Relaxed structures: amorphous La47Nb33Ti20 oxide

A learned potential made each cell by melting and quenching, and DFT then relaxed it at 0 K.

A cell of the glass, with its volume free (La16Nb12O68Ti7), relaxed in r2SCAN+rVV10:
103
Lattice="11.2996 0 0 0 11.2996 0 0 0 11.2996" pbc="T T T"
Ti 11.082 0.806 0.015
Ti 8.332 4.542 0.021
O 1.212 8.291 0.091
O 4.829 1.336 0.291
O 3.131 5.807 0.306
O 2.119 10.71 0.329
La 10.611 6.86 0.417
O 0.975 2.027 0.577
O 6.856 3.344 0.559
O 10.82 10.369 0.606
O 7.501 0.01 0.903
O 9.679 1.513 0.872
O 4.835 10.053 0.986
O 4.076 3.538 1.485
La 4.391 7.637 1.498
O 8.717 7.965 1.577
Ti 1.066 9.5 1.634
O 0.706 5.456 1.738
Nb 2.539 4.838 1.796
O 6.099 6.067 1.815
La 2.891 1.301 1.882
O 8.708 4.978 1.969
Nb 6.014 11.151 1.976
La 10.687 3.358 2.102
La 9.159 10.072 2.24
Ti 7.766 6.574 2.26
O 11.204 8.36 2.394
O 2.521 8.983 2.66
O 0.775 11.178 2.788
O 5.63 1.488 2.925
O 1.761 3.246 2.896
O 3.117 6.044 2.986
La 6.244 3.871 3.092
O 6.928 10.145 3.169
O 4.898 8.375 3.738
O 3.826 0.017 3.879
O 7.646 6.636 4.056
La 0.938 6.895 4.118
O 10.805 1.993 4.187
O 11.071 4.653 4.208
O 8.146 3.512 4.336
Nb 3.453 9.31 4.484
Nb 0.369 0.228 4.612
O 9.82 10.665 4.559
O 4.429 2.989 4.712
O 5.331 5.452 4.682
O 9.972 7.797 4.788
Ti 4.884 1.254 4.874
Nb 0.977 3.373 5.041
O 1.74 1.545 5.249
O 2.284 4.772 5.218
O 1.587 10.187 5.151
O 2.634 7.842 5.262
O 6.603 0.94 5.399
La 9.11 5.395 5.444
La 8.828 1.82 5.683
La 5.976 7.527 5.684
Ti 9.542 9.163 5.752
Nb 4.123 4.739 5.882
O 4.452 9.795 6.052
O 7.827 9.035 6.34
O 11.246 6.356 6.498
O 0.067 3.329 6.626
O 11.043 0.269 6.665
O 4.38 1.174 6.857
O 5.585 3.74 6.998
O 4.327 6.258 6.955
O 8.684 3.69 7.186
O 7.489 6.02 7.22
La 2.34 11.169 7.246
O 10.542 9.023 7.326
La 6.328 10.817 7.271
O 3.113 3.963 7.525
O 8.552 0.536 7.756
Nb 0.274 7.139 8.114
Nb 6.975 4.323 8.169
Nb 4.052 2.581 8.342
O 5.764 8.706 8.425
Nb 10.17 10.843 8.363
O 1.822 8.149 8.527
O 2.56 1.628 8.749
La 10.683 3.65 8.869
O 0.993 5.569 8.972
O 5.942 2.546 9.214
La 3.412 5.99 9.233
La 7.772 7.588 9.153
O 3.535 10.349 9.171
O 0.715 10.518 9.173
O 10.126 7.08 9.296
O 6.123 5.453 9.353
O 9.035 9.852 9.397
O 10.354 1.236 9.579
O 8.306 3.672 9.611
O 6.187 11.051 9.609
O 3.842 3.697 10.011
Nb 2.101 9.529 10.138
Nb 5.255 9.472 10.103
La 7.823 1.274 10.265
O 3.689 8.247 10.496
O 8.227 6.241 11.015
O 6.388 8.334 10.98
Ti 5.093 3.017 11.228
O 10.191 4.377 11.166

A cell of the glass, with its volume free (La17Nb11O67Ti7), relaxed in r2SCAN+rVV10:
102
Lattice="11.4052 0 0 0 11.4052 0 0 0 11.4052" pbc="T T T"
Nb 7.072 7.368 0.023
O 9.982 2.039 0.082
Ti 9.245 3.714 0.34
Ti 9.119 0.433 0.424
O 11.194 8.073 0.391
O 0.724 5.815 0.451
O 4.885 0.637 0.697
La 6.17 2.528 0.675
La 2.357 7.777 0.716
O 3.112 5.332 0.87
O 0.852 3.374 1.048
O 10.022 10.248 1.02
O 5.105 7.304 1.088
O 3.769 9.752 1.279
O 6.485 4.976 1.374
O 9.867 5.383 1.384
Nb 2.609 2.789 1.642
Nb 4.74 5.488 1.755
O 7.796 7.502 1.797
O 8.451 3.176 2.039
Ti 4.268 11.187 2.128
Nb 0.262 4.913 2.249
O 4.359 3.501 2.269
O 8.846 0.629 2.42
O 2.803 1.083 2.378
La 10.13 8.385 2.511
O 6.208 10.437 2.536
O 0.682 6.536 2.977
O 6.133 1.603 3.115
Ti 9.563 2.2 3.315
O 1.77 3.964 3.324
La 8.132 5.376 3.269
O 2.809 8.173 3.289
La 5.321 8.369 3.28
O 10.44 3.993 3.539
O 4.563 6.056 3.489
Nb 7.232 0.208 3.592
O 0.356 9.691 3.656
O 11.243 1.639 3.812
O 3.981 10.433 4.031
O 8.549 9.722 4.197
Nb 2.144 9.704 4.3
O 9.547 7.059 4.363
O 6.958 7.131 4.592
O 8.63 1.597 4.745
La 4.649 3.002 4.674
O 6.512 4.435 4.688
Ti 0.739 3.013 4.921
La 2.441 6.363 4.954
O 6.55 11.347 5.311
O 1.68 11.382 5.256
Nb 8.547 8.282 5.437
O 2.419 2.504 5.503
La 10.615 11.208 5.482
Ti 5.736 5.924 5.619
O 0.52 4.711 5.684
O 4.096 4.981 5.807
O 4.645 7.567 5.831
O 2.156 8.834 5.902
O 0.136 1.967 6.416
O 9.926 9.036 6.473
La 5.084 9.853 6.61
O 7.28 8.624 6.843
Nb 2.028 0.983 6.892
O 5.325 2.758 6.975
La 7.358 1.469 7.086
O 3.822 0.536 7.217
O 1.611 6.606 7.197
O 6.388 5.772 7.282
O 9.665 6.02 7.264
O 9.323 0.252 7.421
Nb 0.03 5.516 7.406
O 0.926 11.173 7.797
O 8.709 2.957 8.137
O 6.554 10.928 8.277
O 0.334 3.99 8.364
La 1.636 8.7 8.363
O 2.317 2.238 8.481
Nb 4.221 2.616 8.467
La 8.595 9.702 8.498
La 4.559 6.707 8.552
O 4.086 9.14 8.587
La 10.575 1.869 8.745
La 8.061 5.075 8.812
O 4.025 4.379 9.033
O 0.126 6.454 9.309
O 10.767 8.932 9.267
O 5.347 1.792 9.645
O 2.727 6.998 9.987
O 6.215 6.245 10.149
La 1.884 4.574 10.208
La 5.265 10.734 10.203
O 9.986 11.257 10.155
O 10.176 4.567 10.353
O 8.769 6.938 10.574
O 6.899 9.021 10.65
O 1.562 9.873 10.71
O 7.762 3.689 10.799
Ti 10.615 6.332 10.846
Nb 11.138 9.787 10.845
O 7.467 0.52 11.3
O 3.189 2.736 11.332

A cell of the glass, with its volume free (La16Nb12O68Ti7), relaxed in r2SCAN+rVV10:
103
Lattice="11.3085 0 0 0 11.3085 0 0 0 11.3085" pbc="T T T"
O 10.875 3.017 0.024
La 1.027 5.004 0.22
O 8.632 1.424 0.616
O 9.915 5.575 0.564
O 0.191 10.01 0.647
O 3.656 1.586 0.935
La 4.652 5.465 0.968
O 9.238 8.319 1.03
O 7.035 5.804 1.228
O 0.664 7.336 1.269
O 4.878 7.845 1.301
La 5.949 1.195 1.402
O 2.799 4.039 1.535
O 1.268 1.029 1.87
Nb 10.056 6.866 1.853
O 2.89 10.007 1.857
La 7.028 8.144 2.049
O 7.366 10.54 2.046
O 5.994 3.611 2.149
O 8.809 3.819 2.263
La 10.342 2.114 2.381
Nb 2.652 2.357 2.404
O 2.977 6.709 2.486
Nb 3.751 8.573 2.593
Nb 7.314 4.738 2.834
O 0.206 5.426 2.859
La 0.703 10.279 3.086
O 8.676 6.542 3.162
Ti 1.342 6.92 3.329
O 9.779 11.25 3.31
O 1.081 3.042 3.446
O 7.252 1.423 3.519
O 10.99 8.008 3.501
O 3.996 1.964 3.608
O 5.906 6.15 3.588
O 5.181 9.197 3.619
Nb 7.969 11.026 3.756
O 2.214 8.599 3.968
O 7.689 9.073 4.237
Ti 0.353 4.597 4.603
O 7.152 4.304 4.792
O 10.367 2.803 4.912
O 1.543 6.093 4.961
O 0.76 0.325 5.077
La 5.696 2.237 5.305
O 10.17 5.345 5.307
O 6.594 11.018 5.338
La 9.509 7.692 5.363
Nb 5.933 5.867 5.489
Nb 6.054 9.041 5.541
O 4.737 7.462 5.587
Ti 0.502 1.993 5.67
O 1.477 3.577 5.881
O 7.146 7.358 5.948
O 4.419 9.988 6.147
O 4.731 4.582 6.2
O 9.118 10.328 6.235
La 2.602 8.377 6.29
O 7.945 1.604 6.438
O 4.011 1.484 6.7
La 9.017 3.759 6.731
O 0.192 8.361 6.718
O 7.093 5.299 7.179
Nb 7.769 11.242 7.244
O 6.778 9.373 7.333
O 2.046 10.577 7.348
O 11.194 1.872 7.42
La 2.459 4.705 7.648
Nb 3.765 11.188 7.586
O 0.147 5.362 7.708
La 11.043 10.654 7.66
O 9.41 7.108 7.833
O 6.274 2.864 7.897
O 4.622 6.283 8.235
O 2.139 7.132 8.179
Nb 11.281 7.089 8.266
O 5.933 0.19 8.441
Nb 5.677 4.684 8.414
O 8.902 0.087 8.705
La 7.341 7.437 8.711
O 4.071 9.468 8.71
O 9.482 3.29 9.047
O 4.208 3.62 9.095
Ti 5.228 1.943 9.177
O 3.595 0.898 9.275
Nb 11.171 2.468 9.491
O 1.363 3.545 9.453
O 10.904 9.052 9.453
Ti 3.588 7.553 9.572
Ti 5.638 9.867 9.812
O 0.201 0.663 9.869
O 6.712 5.19 9.86
O 0.254 6.73 10.113
O 5.331 7.927 10.095
O 7.426 9.428 10.118
O 6.173 2.309 10.632
O 3.136 6.122 10.602
O 2.316 8.767 10.554
Ti 0.598 8.486 10.981
La 9.262 10.66 11.049
La 8.354 3.674 11.091
O 5.092 10.709 11.232
La 2.411 11.267 11.154

A cell of the glass, with its volume free (La17Nb11O67Ti7), relaxed in r2SCAN+rVV10:
102
Lattice="11.4446 0 0 0 11.4446 0 0 0 11.4446" pbc="T T T"
O 4.676 2.771 0.346
O 7.043 10.751 0.319
Ti 11.373 10.902 0.457
O 7.695 2.309 0.568
O 9.774 6.991 0.556
O 1.704 7.611 0.644
O 4.424 8.318 0.576
O 1.686 10.668 0.818
O 11.236 1.212 1.024
O 1.53 3.227 1.033
O 10.253 3.662 1.04
O 6.327 4.903 1.023
O 3.351 5.452 1.039
O 7.431 7.9 1.003
La 0.234 5.749 1.132
La 2.977 1.197 1.462
Nb 3.305 7.225 1.605
O 10.276 10.047 1.594
Ti 8.642 3.212 2.035
Ti 0.238 2.757 2.203
Nb 8.774 6.938 2.215
La 6.011 9.362 2.276
O 8.709 5.139 2.525
O 3.866 10.603 2.611
La 5.003 4.316 2.879
O 4.85 6.828 2.873
O 10.354 7.322 3.111
O 1.184 1.519 3.185
O 9.706 2.232 3.202
O 4.034 2.272 3.252
O 7.241 3.217 3.267
O 0.373 4.357 3.264
O 2.571 7.92 3.284
O 7.651 7.941 3.605
La 10.949 11.42 3.601
Ti 3.116 9.714 3.95
O 7.102 10.527 4.057
O 2.846 5.4 4.234
O 4.713 8.807 4.452
O 1.214 9.908 4.481
Ti 1.361 4.538 4.801
Nb 4.111 6.963 4.797
O 5.262 5.401 5.029
Nb 7.982 9.227 4.98
La 0.001 7.9 5.129
O 9.668 10.016 5.078
La 8.346 3.051 5.269
La 3.87 1.626 5.386
O 3.299 10.862 5.398
O 1.938 3.033 5.738
O 0.263 0.489 5.95
O 0.492 5.697 5.857
O 2.456 7.612 5.85
O 9.021 7.567 6.035
O 5.912 2.587 6.116
O 10.613 3.171 6.162
Ti 1.662 10.515 6.444
O 8.141 1.136 6.671
O 4.759 7.264 6.677
O 7.265 9.254 6.756
O 0.297 9.473 6.942
Nb 0.481 2.197 6.998
La 5.24 4.856 7.33
O 5.112 0.555 7.507
O 2.222 0.767 7.469
O 7.485 3.627 7.612
La 9.872 10.917 7.576
Nb 6.681 1.675 7.719
O 2.872 9.59 7.73
Nb 2.975 7.468 7.755
Nb 8.28 7.68 7.797
O 3.003 5.56 8.056
O 7.035 6.195 8.096
La 5.408 9.74 8.216
La 0.254 5.497 8.293
O 10.985 1.252 8.397
O 1.206 3.283 8.394
O 4.21 2.732 8.546
O 9.501 6.334 8.506
O 9.465 8.908 8.605
Ti 8.433 4.771 8.814
O 1.391 7.549 8.783
Nb 3.398 1.096 8.925
O 7.347 11.421 8.915
O 9.938 3.838 8.981
O 4.186 7.899 9.264
O 7.132 8.432 9.423
O 6.74 2.214 9.673
O 5.193 4.761 9.948
O 4.092 11.066 9.869
O 2.302 1.668 10.333
O 11.379 9.956 10.349
La 11.179 2.561 10.414
La 2.909 4.109 10.356
O 7.775 4.838 10.443
La 2.233 9.236 10.388
O 0.74 4.96 10.512
O 9.449 0.344 10.664
Nb 7.665 0.679 10.727
La 6.007 6.885 10.674
La 9.084 9.006 10.947
Nb 6.215 3.628 11.142

A cell of the glass, with its volume free (La16Nb12O68Ti7), relaxed in r2SCAN+rVV10:
103
Lattice="11.5227 0 0 0 11.5227 0 0 0 11.5227" pbc="T T T"
La 10.475 9.048 0.108
O 11.421 2.865 0.224
O 4.232 5.334 0.357
O 5.336 8.148 0.501
Ti 7.117 7.957 0.637
O 10.59 6.732 0.651
O 11.059 0.083 1.011
O 2.581 9.61 1.186
O 4.245 2.738 1.321
O 8.041 6.424 1.518
Nb 5.842 1.208 1.593
O 1.865 3.833 1.821
O 9.623 4.318 1.791
Ti 11.451 3.808 1.908
Nb 3.642 4.48 1.863
La 2.146 1.26 1.978
O 7.202 0.002 2.082
O 4.409 0.191 2.231
O 7.009 8.861 2.279
O 6.92 2.64 2.362
Nb 9.917 6.507 2.382
La 9.116 1.432 2.463
La 4.527 9.233 2.593
O 10.132 8.304 2.7
O 11.385 2.456 3.017
O 0.05 5.545 3.01
La 7.142 4.89 3.222
O 4.827 4.485 3.338
O 2.783 5.995 3.335
O 5.653 6.916 3.42
Ti 7.535 9.996 3.548
O 2.122 0.023 3.933
O 9.177 11.014 3.86
O 9.099 6.018 4.152
O 5.904 10.265 4.227
Nb 4.301 6.331 4.48
Nb 1.121 5.822 4.73
O 1.125 7.872 4.703
O 9.159 1.944 4.761
O 8 8.838 4.92
O 1.659 4.071 5.036
O 3.854 8.094 5.001
La 10.306 8.495 5.154
O 3.825 1.956 5.478
Nb 2.711 0.443 5.6
O 7.058 5.604 5.594
Nb 9.217 0.294 5.746
O 11.025 5.67 5.725
La 11.136 2.962 5.834
O 4.579 5.291 6.044
Ti 8.806 5.634 6.109
O 10.566 10.493 6.094
Ti 2.071 8.272 6.311
O 7.553 11.313 6.325
O 2.075 6.298 6.443
La 6.289 9.164 6.41
O 4.349 11.04 6.371
O 1.37 1.355 6.545
O 2.121 10.219 6.571
O 9.215 3.958 6.719
La 5.812 1.373 6.819
O 9.282 7.215 6.981
O 10.114 1.228 7.128
O 6.547 3.552 7.248
La 3.018 3.717 7.175
Ti 6.051 5.373 7.344
O 0.536 8.373 7.307
O 3.551 8.376 7.718
O 0.67 3.963 7.879
O 6.162 7.228 7.862
O 7.927 5.488 8.125
Nb 3.733 10.227 8.134
La 0.208 11.082 8.065
La 11.383 6.354 8.153
O 4.304 2.155 8.32
O 7.888 9.191 8.406
Nb 8.152 3.318 8.504
O 5.567 10.69 8.471
O 7.61 1.526 8.566
O 4.735 5.064 8.68
Ti 8.113 7.457 8.732
O 2.457 11.243 8.974
O 9.826 3.505 9.378
O 0.209 1.538 9.543
O 9.713 7.258 9.653
Nb 0.626 3.486 9.761
O 2.439 3.551 9.897
La 4.78 7.129 9.913
La 7.474 11.093 9.931
O 9.982 11.02 9.975
O 7.228 3.854 10.058
O 3.854 9.409 10.083
O 0.103 5.224 10.226
La 4.836 3.102 10.268
O 7.147 6.974 10.417
O 0.806 9.592 10.36
Nb 10.536 1.014 11.014
La 9.111 5.188 10.973
Nb 2.424 10.286 11.004
O 5.892 1.066 11.269
O 2.411 0.571 11.431
O 8.847 1.506 11.501
O 8.161 9.294 11.454

A cell of the glass, with its volume free (La17Nb11O67Ti7), relaxed in r2SCAN+rVV10:
102
Lattice="11.2797 0 0 0 11.2797 0 0 0 11.2797" pbc="T T T"
La 6.869 9.091 0.023
La 6.891 2.397 0.295
O 0.782 3.91 0.396
O 2.218 10.871 0.447
La 9.795 4.908 0.646
O 8.523 7.165 0.568
O 11.16 0.811 0.849
O 3.003 8.074 0.759
La 4.244 5.791 0.973
O 4.786 10.03 1.198
O 5.632 7.573 1.393
Ti 9.84 11.094 1.436
O 2.383 2.192 1.68
O 8.403 0.986 1.821
O 10.774 6.636 1.915
Nb 9.298 7.962 2.068
O 10.683 9.424 2.143
Nb 1.238 3.604 2.203
O 8.112 3.59 2.248
O 7.922 9.357 2.242
O 5.748 2.135 2.346
Ti 4.395 8.578 2.353
O 2.32 5.045 2.49
O 10.617 3.663 2.631
La 1.469 0.254 2.705
O 5.71 5.105 2.691
La 1.343 7.601 2.867
Ti 9.201 2.239 3.131
O 3.705 7 3.12
O 2.735 9.591 3.056
La 6.442 11.219 3.177
O 10.334 0.596 3.362
Nb 6.318 3.587 3.466
O 8.771 6.994 3.594
O 1.329 2.574 4.046
O 5.163 9.182 3.956
O 7.628 1.845 4.185
O 4.464 0.31 4.576
O 4.834 3.454 4.678
La 6.819 7.595 4.735
O 1.016 6.038 4.769
O 0.005 8.318 4.794
O 9.862 2.821 4.925
O 7.487 4.345 4.924
La 3.374 5.418 4.934
La 9.911 5.287 4.977
Nb 3.398 10.014 4.978
O 7.773 9.809 5.113
O 1.728 10.903 5.083
La 10.238 10.306 5.303
O 2.833 8.113 5.417
Nb 0.633 2.439 5.819
O 5.367 6.189 5.928
Ti 8.246 2.349 6.02
Ti 1.089 7.446 6.097
O 8.304 0.657 6.436
La 4.569 1.872 6.411
O 8.154 6.206 6.368
O 11.112 0.905 6.545
O 0.326 4.103 6.542
Ti 6.442 4.803 6.618
O 6.637 2.862 6.721
O 2.239 2.091 6.764
O 3.649 10.171 6.862
O 6.338 8.581 6.987
Nb 7.389 10.159 7.028
O 2.397 6.335 7.133
O 0.909 9.038 7.193
O 4.576 4.184 7.328
O 5.91 0.118 7.449
O 9.229 9.726 7.429
O 9.083 3.362 7.461
O 11.049 6.85 7.514
La 4.114 7.904 7.801
La 1.684 11.138 7.776
O 6.703 5.128 8.429
La 8.783 6.393 8.485
La 1.269 4.951 8.695
Nb 0.302 8.283 8.97
O 9.298 0.941 9.109
O 0.392 2.483 9.053
Nb 9.818 2.783 9.086
O 7.398 10.175 9.081
O 5.6 2.13 9.314
Nb 4.838 4.379 9.259
O 0.022 10.309 9.335
Nb 5.508 0.244 9.365
O 2.312 9.012 9.405
Ti 9.42 10.413 9.367
O 3.578 0.343 9.518
O 10.202 4.797 9.471
O 4.212 6.121 9.549
O 9.761 8.293 9.513
O 3.152 3.618 9.733
O 4.926 9.412 9.804
O 0.894 6.892 10
La 1.904 1.791 10.735
O 8.947 3.017 10.758
O 6.328 0.216 11.048
O 5.676 4.347 11.004
Nb 3.297 9.593 10.956
O 9.09 10.284 11.2
